Relaxed structures: amorphous As25Te38Se37

A learned potential made each cell by melting and quenching, and DFT then relaxed it at 0 K.

A cell of the glass, with its volume free (As24Se36Te37), relaxed in r2SCAN+rVV10:
97
Lattice="14.5504 0 0 0 14.5504 0 0 0 14.5504" pbc="T T T"
Te 5.437 6.829 0.096
Te 13.855 2.899 0.206
Te 6.028 14.386 0.289
Se 9.336 2.402 0.781
As 7.968 7.445 0.824
Se 11.731 8.725 0.839
Se 7.787 9.825 0.821
Te 5.939 4.289 1.201
As 0.355 7.36 1.458
Te 13.029 0.177 1.563
Te 4.16 9.175 1.8
Se 3.798 11.764 2.21
As 1.058 0.348 2.284
Se 2.005 5.772 2.256
As 7.745 1.636 2.372
Te 6.531 12.832 2.558
As 6.566 9.615 2.901
Se 10.418 5.414 3.027
Se 8.881 14.203 2.968
Te 12.717 4.275 3.189
Se 7.335 7.364 3.217
Te 0.411 9.38 3.183
As 3.126 2.911 3.483
Se 4.443 0.98 3.61
Te 11.822 1.652 3.576
Se 0.741 12.96 3.654
Se 0.858 2.071 3.965
Te 9.834 9.287 4.42
As 2.977 12.639 4.417
Se 7.841 3.154 4.475
Se 13.333 8.046 4.641
As 5.141 5.251 4.934
As 9.762 4.516 5.168
Se 4.192 7.446 5.319
Te 12.11 10.301 5.641
Se 3.274 3.955 5.71
Te 2.147 10.457 5.71
As 8.253 6.38 6.115
Te 10.553 12.874 6.096
Te 7.69 9.81 6.167
Te 6.436 12.488 6.165
Te 12.994 14.165 6.403
Te 8.072 1.211 6.518
Se 0.09 3.914 6.816
Se 1.244 7.638 6.765
Te 4.692 0.786 6.855
Te 12.655 5.514 6.947
Se 6.428 5.044 6.993
Te 2.182 14.291 7.407
As 3.412 6.793 7.515
Te 9.923 2.581 8.013
Te 3.018 11.715 8.228
Te 9.724 6.799 8.252
As 9.669 9.491 8.356
Te 13.987 7.401 8.54
Te 4.621 8.89 8.525
Te 13.717 2.243 8.564
Te 7.556 13.542 8.564
Te 13.531 12.587 8.677
Te 10.306 12.826 8.918
As 5.349 1.434 9.491
Se 3.868 3.322 9.464
Se 8.329 3.698 9.671
Se 7.791 9.85 9.866
Se 11.331 9.382 10.341
Te 1.199 10.01 10.544
Se 12.135 5.371 10.57
Se 6.291 6.169 10.69
Te 13.436 14.436 10.796
Te 14.08 3.734 10.863
Se 4.007 0.124 11.027
Se 2.85 6.378 10.958
As 4.689 7.955 11.029
As 8.52 1.747 11.08
As 5.14 12.549 11.216
As 4.53 4.637 11.417
As 9.462 10.135 11.643
As 1.666 12.333 11.934
As 10.259 4.751 11.974
Se 10.583 2.381 12.214
Te 11.252 13.48 12.163
Te 14.381 8.579 12.517
Se 6.695 2.409 12.57
Se 8.948 7.997 12.727
As 13.026 11.2 12.656
Te 7.261 13.008 12.796
Se 3.732 11.744 13.016
Se 1.034 1.663 13.291
As 11.301 7.6 13.29
Se 0.175 5.162 13.703
Se 0.331 12.097 13.917
As 7.929 3.892 14.052
Se 11.13 5.393 14.18
Se 1.685 8.601 14.349
Te 3.141 2.652 14.41
Se 11.398 10.871 14.434
As 2.442 5.236 14.45

A cell of the glass, with its volume free (As26Se38Te39), relaxed in r2SCAN+rVV10:
103
Lattice="14.8118 0 0 0 14.8118 0 0 0 14.8118" pbc="T T T"
Se 14.636 4.309 0.119
Te 7.293 9.711 0.203
Se 10.387 4.058 0.25
Te 6.322 14.017 0.335
Se 5.593 2.881 0.634
Te 8.441 12.259 0.723
Se 1.276 8.422 0.965
Te 2.626 14.576 1.078
Te 0.194 10.869 1.243
As 6.465 5.056 1.302
Te 4.205 6.481 1.314
Se 13.569 13.467 1.295
Se 10.122 14.599 1.674
Te 1.907 2.311 1.783
Te 12.165 4.496 2.011
Se 12.581 7.889 2.16
Te 8.987 7.197 2.321
Se 4.186 11.496 2.3
As 0.007 7.004 2.385
Se 11.026 11.062 2.37
As 4.784 13.928 2.518
As 11.677 13.403 2.925
As 13.135 10.072 3.007
Te 5.186 2.206 3.069
Se 4.799 7.936 3.326
As 1.102 13.194 3.748
Te 9.978 4.966 3.817
Te 0.219 1.763 3.983
Se 7.824 10.687 4.036
Te 7.813 2.008 4.071
As 2.72 11.3 4.192
Te 8.122 14.053 4.324
Se 2.617 5.05 4.415
Se 0.75 8.157 4.483
Se 6.312 5.348 4.932
Se 11.008 2.334 4.953
As 9.609 9.425 5.085
Te 13.752 4.517 5.176
Te 2.194 0.287 5.257
As 4.302 6.584 5.292
Se 14.153 12.505 5.295
Te 4.458 12.625 5.785
As 1.017 6.069 5.891
Te 11.747 6.505 5.874
Te 6.189 9.884 5.953
As 13.958 9.258 6.193
Se 8.131 8.255 6.635
Se 10.718 10.995 6.627
Se 4.873 2.344 6.844
Se 7.413 13.686 6.77
As 6.674 3.997 6.891
Se 12.904 0.785 7.049
As 11.448 2.73 7.231
As 0.658 12.522 7.309
As 9.688 14.156 7.419
Te 1.312 9.981 7.487
Se 13.507 7.505 7.696
Te 9.663 5.501 7.967
Se 1.889 4.288 8.269
Te 9.283 1.719 8.489
As 9.168 10.826 8.462
Te 3.927 12.118 8.459
Se 5.75 5.43 8.597
Se 2.482 0.923 8.878
As 3.876 2.902 8.948
Te 5.447 9.764 8.929
Te 13.598 12.341 9.112
Te 2.241 6.578 9.276
Te 13.864 0.27 9.405
Se 13.249 4.657 9.515
Se 9.738 12.951 9.531
As 11.4 6.219 9.878
Se 10.573 9.487 9.958
Te 6.21 0.345 10.138
Te 7.882 5.346 10.24
As 3.445 9.09 10.691
Te 11.216 1.009 11.016
Se 13.826 8.654 10.968
As 3.263 14.734 10.99
Se 0.704 3.177 11.299
Se 2.758 11.252 11.417
Te 6.764 12.701 11.503
Te 6.949 2.524 11.744
As 13.224 3.764 11.716
Se 10.306 5.168 11.676
Te 1.172 7.254 11.945
As 10.131 10.678 12.02
Se 0.989 14.279 12.012
Te 7.713 9.559 12.294
Se 3.565 1.788 12.454
Se 13.439 11.965 12.552
Se 3.51 5.804 12.774
Te 9.152 1.582 12.983
Te 4.419 8.152 13.016
As 1.192 1.619 13.077
Te 4.563 12.275 13.139
As 13.478 9.611 13.179
Te 13.715 5.962 13.319
Te 12.566 0.655 13.483
Se 11.134 9.161 13.561
Se 7.322 5.647 13.939
As 12.033 13.01 14.225
As 9.543 6.309 14.696

A cell of the glass, with its volume free (As24Se36Te37), relaxed in r2SCAN+rVV10:
97
Lattice="14.6533 0 0 0 14.6533 0 0 0 14.6533" pbc="T T T"
Se 11.401 2.014 0.193
Te 11.047 9.203 0.441
Te 9.64 11.621 0.387
Se 11.567 5.727 0.54
Te 1.085 11.02 0.498
As 9.058 2.606 0.669
As 4 14.569 0.82
As 4.823 7.785 0.975
Se 1.741 0.38 1.152
Se 1.205 4.962 1.31
Se 4.997 5.456 1.439
Te 11.642 0.019 1.784
As 0.173 7.206 1.928
As 5.21 1.809 2.069
As 12.667 4.507 2.357
Te 7.401 0.419 2.496
Te 9.522 8.028 2.457
As 7.62 9.833 2.688
Te 13.709 9.944 2.653
As 3.001 5.259 2.887
Se 9.062 11.783 2.87
Te 2.755 12.102 3.243
Te 2.308 7.824 3.284
Te 10.282 4.051 3.367
Se 12.771 1.271 3.738
Se 13.278 6.453 3.68
Te 1.633 1.874 3.984
Se 5.929 12.518 4.265
Se 11.844 12.765 4.326
As 5.641 7.631 4.434
As 14.015 13.81 4.439
Te 4.386 1.596 4.512
Te 0.64 10.964 4.688
Se 6.717 5.513 4.793
Se 7.455 9.153 5.02
Te 7.772 1.207 5.099
As 4.193 11.164 5.254
Te 11.784 10.295 5.358
As 10.84 5.643 5.464
Se 1.511 5.393 5.992
Se 12.805 4.335 6.16
Se 9.077 13.072 6.177
As 6.684 13.242 6.479
Te 1.282 2.91 6.558
Se 4.454 7.762 6.559
Se 3.102 12.695 6.784
Se 14.229 14.236 6.837
As 3.781 5.426 6.851
As 7.64 6.283 6.896
Se 9.354 4.608 7.022
Te 11.8 0.203 7.277
Se 11.46 8.042 7.272
Te 10.048 11.02 7.446
As 13.829 7.913 7.48
Se 6.197 11.043 7.703
Se 5.09 1.355 7.983
Te 12.001 2.839 8.065
Te 14.182 10.511 8.185
Te 7.574 1.684 8.48
Se 6.557 4.965 8.6
As 4.339 12.085 8.81
Se 3.017 5.896 9.091
Se 3.476 9.881 9.346
Se 7.83 13.958 9.399
Se 14.05 6.777 9.6
As 5.23 6.624 9.736
Te 2.221 0.331 10.135
Te 8.721 8.447 10.135
Se 10.633 5.105 10.249
As 4.527 1.54 10.296
Te 1.224 10.543 10.344
Te 13.868 2.753 10.745
As 12.971 8.494 10.816
Te 12.578 13.944 10.762
Se 10.044 1.703 11.057
Te 11.061 11.723 11.253
Te 6.15 14.296 11.365
Se 7.877 10.226 11.707
Te 10.68 7.155 11.773
As 11.483 3.45 11.873
Te 5.494 5.168 11.913
As 7.957 2.584 12.08
As 5.856 9.133 12.593
As 1.933 0.363 12.862
Te 3.004 5.499 12.933
Se 14.124 8.109 12.925
Te 2.953 12.001 13.18
Te 0.507 2.599 13.254
Te 13.751 13.93 13.289
Se 4.211 1.189 13.39
Te 13.329 5.645 13.364
Te 13.507 11.141 13.362
Se 8.84 4.289 13.566
Se 3.124 7.875 13.824
Se 7.837 1.03 13.908
Te 5.351 11.144 14.229
Se 6.938 7.889 14.343

A cell of the glass, with its volume free (As26Se38Te39), relaxed in r2SCAN+rVV10:
103
Lattice="14.91 0 0 0 14.91 0 0 0 14.91" pbc="T T T"
Se 13.164 12.89 0.146
Se 7.16 3.85 0.4
Se 8.419 10.315 0.61
Te 9.645 0.727 0.753
As 1.074 14.72 0.822
Se 13.4 3.192 1.031
Se 11.531 8.859 1.028
Se 13.585 0.042 1.174
As 1.157 10.529 1.15
Se 5.953 0.337 1.291
Se 4.687 11.726 1.359
As 9.013 4.951 1.532
Te 14.066 5.609 1.49
Te 3.536 3.769 1.789
Se 8.041 7.113 1.764
As 7.741 12.202 1.949
As 7.57 1.872 1.95
Se 10.101 12.348 2.405
As 5.445 9.814 2.747
As 13.098 8.491 2.822
Te 11.534 2.904 2.903
Te 4.357 6.183 2.856
Se 1.592 8.88 2.888
Se 2.007 0.28 3.005
As 11.304 6.957 3.7
Te 0.705 5.542 3.844
Te 5.092 2.662 4.084
Se 7.859 7.078 4.086
Se 6.905 11.038 4.137
Te 1.346 13.037 4.214
Te 3.389 9.83 4.422
Te 12.577 10.42 4.549
As 5.767 5.053 4.691
Te 9.957 8.972 4.683
Te 10.063 13.135 4.842
Te 13.359 2.464 4.927
Te 7.997 0.014 4.978
Te 9.137 2.577 5.195
As 14.016 4.912 5.778
Se 12.191 6.439 5.893
Te 14.346 14.04 5.911
Se 2.95 1.013 6.321
Se 0.044 8.782 6.882
Se 4.339 12.635 6.927
Te 2.127 5.325 7.015
Te 11.053 2.123 7.179
Te 6.957 8.225 7.343
Se 1.413 10.645 7.279
As 4.841 0.016 7.455
Te 4.835 5.561 7.534
Te 7.954 10.842 7.635
As 1.202 0.118 7.724
Te 12.305 11.389 7.749
Se 0.242 2.296 8.046
Te 4.468 9.17 8.114
As 9.477 13.981 8.306
As 1.209 7.382 8.487
As 5.646 11.514 8.688
Se 11.506 9.214 8.917
Se 9.38 1.339 9.019
As 0.399 11.805 9.241
Se 14.254 6.186 9.422
Te 13.279 1.32 9.544
Se 11.467 13.125 9.455
Se 5.486 2.498 9.786
Se 8.645 4.228 9.817
Te 4.033 0.228 9.991
Te 9.799 6.495 10
Se 7.777 13.597 10.007
Te 2.855 12.139 10.365
Te 7.533 7.962 10.461
Te 4.803 5.574 10.601
Se 14.892 9.921 10.636
Te 2.43 4.057 10.919
As 12.466 10.127 10.925
As 8.824 11.761 11.23
Te 0.573 5.862 11.687
Te 4.085 8.059 11.704
As 6.492 1.718 11.874
As 13.635 2.338 11.938
Se 12.072 4.216 11.869
Se 0.332 14.343 12.084
Se 6.595 11.501 12.164
Te 11.679 0.536 12.424
Te 8.04 3.957 12.37
Se 12.296 8.274 12.466
As 13.13 13.277 12.647
As 1.771 12.488 12.769
As 2.904 1.235 12.908
Se 8.127 8.06 13.08
Se 9.913 12.812 13.083
Se 4.882 2.527 13.495
As 10.585 3.457 13.586
Te 3.794 13.847 13.787
Te 4.813 6.498 13.885
As 6.704 9.801 13.899
As 12.909 9.823 14.221
Te 7.759 14.068 14.337
Se 10.454 5.617 14.603
Se 0.177 8.853 14.62
Te 3.392 10.204 14.688
Se 1.557 2.002 14.822
Te 2.304 5.843 14.861

A cell of the glass, with its volume free (As24Se36Te37), relaxed in r2SCAN+rVV10:
97
Lattice="14.5322 0 0 0 14.5322 0 0 0 14.5322" pbc="T T T"
Te 1.431 5.983 0.091
Se 11.264 8.669 0.057
Te 0.433 8.93 0.054
Te 14.078 11.713 0.176
Se 10.146 4.576 0.342
Te 2.138 12.558 0.52
Se 9.96 12.019 0.605
Te 3.117 9.598 0.687
As 7.333 14.479 0.718
Se 4.884 0.042 0.757
Te 0.766 0.695 0.846
Se 7.704 2.327 0.935
Se 4.096 3.622 1.049
Te 6.337 9.702 1.128
Te 13.756 4.287 1.183
Te 10.842 14.495 1.276
As 9.234 6.505 1.399
As 11.229 10.407 1.826
Te 11.197 3.037 2.238
As 4.727 1.755 2.442
Te 7.209 5.291 2.681
Se 7.06 11.783 2.794
Se 3.422 7.16 2.979
Te 2.217 1.247 3.139
Te 0.1 8.505 3.383
Se 9.557 9.691 3.507
Te 13.684 5.579 3.647
As 4.98 12.362 3.737
Se 11.046 6.269 3.79
Te 5.838 7.418 3.819
Se 0.908 11.036 3.867
Se 9.236 0.438 4.135
Se 12.834 1.306 4.102
Te 2.465 5.116 4.297
As 11.261 8.488 4.761
Se 4.719 10.25 4.974
As 8.242 13.023 5.212
Se 11.793 12.532 5.284
Se 5.997 13.871 5.339
Te 5.924 3.082 5.608
Te 8.481 4.171 5.596
As 11.152 0.295 5.652
As 14.003 2.659 5.797
As 14.088 13.214 5.847
Te 2.38 10.521 5.91
Te 14.194 7.759 6.092
Te 2.686 13.806 6.237
Se 2.953 1.909 6.335
Se 12.378 4.202 6.735
Te 1.986 6.253 6.728
As 7.909 8.134 6.944
Se 10.326 8.117 6.993
Se 7.353 10.501 7.088
Te 13.843 0.73 7.607
Se 8.767 13.633 7.584
Se 0.091 11.754 7.741
Te 4.992 4.351 7.898
As 9.529 11.329 7.853
Te 8.897 2.749 7.959
As 3.459 2.354 8.697
As 11.753 2.965 8.722
Se 4.924 7.652 8.67
As 4.129 9.962 8.869
As 12.537 11.407 8.907
Te 2.985 13.504 9.007
Se 4.996 0.525 9.171
Te 7.343 7.566 9.484
Te 10.085 4.812 9.569
Te 14.368 3.564 9.692
Se 14.026 7.819 9.702
Te 6.041 11.1 10.268
Se 9.511 11.26 10.267
Se 10.081 0.662 10.48
Se 13.081 13.189 10.499
Se 2.684 9.206 10.681
As 13.476 9.939 10.698
Te 10.427 8.587 10.803
Te 0.647 1.353 11.135
Se 7.372 3.044 11.132
Se 1.181 10.963 11.066
Se 3.978 3.855 11.599
Se 11.4 6.137 11.771
As 11.1 13.467 11.866
As 13.607 7.086 11.973
As 5.486 2.104 12.323
Se 0.462 5.158 12.268
As 9.046 1.776 12.4
As 4.686 10.716 12.495
Te 3.418 13.064 12.514
Se 7.761 14.301 12.848
Te 2.249 2.495 13.153
As 9.368 9.208 13.164
Te 8.133 6.786 13.347
Te 12.352 0.689 13.498
Te 5.517 7.58 13.729
Se 6.682 11.418 13.729
As 6.129 3.654 14.184

A cell of the glass, with its volume free (As26Se38Te39), relaxed in r2SCAN+rVV10:
103
Lattice="14.8677 0 0 0 14.8677 0 0 0 14.8677" pbc="T T T"
Te 11.604 3.85 0.048
Te 9.966 11.245 0.458
As 14.329 5.792 0.618
Se 3.351 14.402 0.68
Se 7.641 8.444 0.81
Se 12.62 1.626 0.853
Se 1.678 6.737 1.101
Te 12.388 12.608 1.151
As 1.418 0.939 1.259
Te 6.831 4.583 1.339
Te 4.733 9.143 1.713
Te 7.462 0.313 1.753
Te 11.191 7.155 1.888
Te 4.262 3.144 1.991
Te 0.223 13.692 2.39
As 8.66 7.117 2.593
Te 2.741 10.742 2.808
As 12.57 1.674 3.231
Se 1.974 2.036 3.266
Te 5.583 14.596 3.617
Se 13.455 3.926 3.657
Se 5.694 6.048 3.783
Se 11.339 10.461 3.819
Te 10.063 2.108 3.906
Te 10.057 14.14 3.917
Se 14.347 7.992 4.034
Se 8.234 9.171 4.027
Se 6.364 12.188 4.02
Te 11.313 5.224 4.137
As 4.555 4.018 4.433
Te 13.765 10.487 4.514
As 1.798 7.883 4.794
As 4.443 10.898 4.789
Se 1.493 5.423 4.916
Se 6.654 2.953 5.185
Te 0.189 14.072 5.153
As 7.531 5.178 5.386
As 10.145 9.09 5.459
Se 2.98 12.422 5.925
As 11.456 13.602 6.105
Te 13.052 0.795 6.24
Te 4.739 7.455 6.588
As 7.857 14.256 6.804
Se 9.611 4.041 7.019
Se 1.421 8.806 7.016
Se 9.715 10.914 7.072
As 1.389 5.317 7.291
Se 4.579 0.157 7.442
Te 7.127 11.669 7.381
Se 2.892 3.438 7.515
Te 13.723 4.414 7.608
As 6.458 5.753 7.58
Te 12.757 7.654 7.681
Se 8.199 7.402 7.928
Te 12.645 10.507 7.877
As 4.133 12.701 8.05
Se 9.973 14.285 7.955
As 0.548 13.917 8.226
As 9.961 5.852 8.457
Se 6.616 0.501 8.56
As 3.028 7.781 8.587
Se 0.746 1.288 9.101
Se 4.367 9.611 9.361
Te 9.516 2.321 9.455
Se 2.206 12.783 9.523
Te 4.003 4.213 9.687
Se 13.58 13.405 9.705
As 9.984 9.169 9.797
As 7.834 12.124 10.09
Te 13.793 4.933 10.308
As 13.098 7.499 10.318
Se 11.54 10.959 10.28
As 13.634 0.854 10.396
Te 8.894 4.698 10.797
Te 0.702 9.339 10.913
Se 7.962 9.869 10.978
Se 10.799 7.474 11.337
As 3.18 10.42 11.315
Te 5.579 12.489 11.326
Se 8.547 0.885 11.431
Te 3.843 0.531 11.611
Te 2.45 2.975 11.645
Te 6.559 3.58 12.138
Se 2.194 6.345 12.288
Te 9.802 12.181 12.532
Se 11.526 2.816 12.576
Te 5.833 6.295 12.589
Se 11.598 14.008 12.616
Te 14.569 0.642 12.9
Se 4.082 8.929 13.017
As 10.118 0.967 13.29
As 0.99 8.185 13.302
Te 0.825 13.055 13.357
Se 13.661 7.129 13.496
Te 8.315 7.343 13.46
Te 13.669 11.241 13.893
As 4.651 0.958 14.113
Te 6.619 14.078 14.166
Se 7.74 3.055 14.38
As 2.608 5.109 14.385
Te 5.276 10.804 14.356
Se 0.499 3.881 14.458
Se 10.996 9.096 14.522
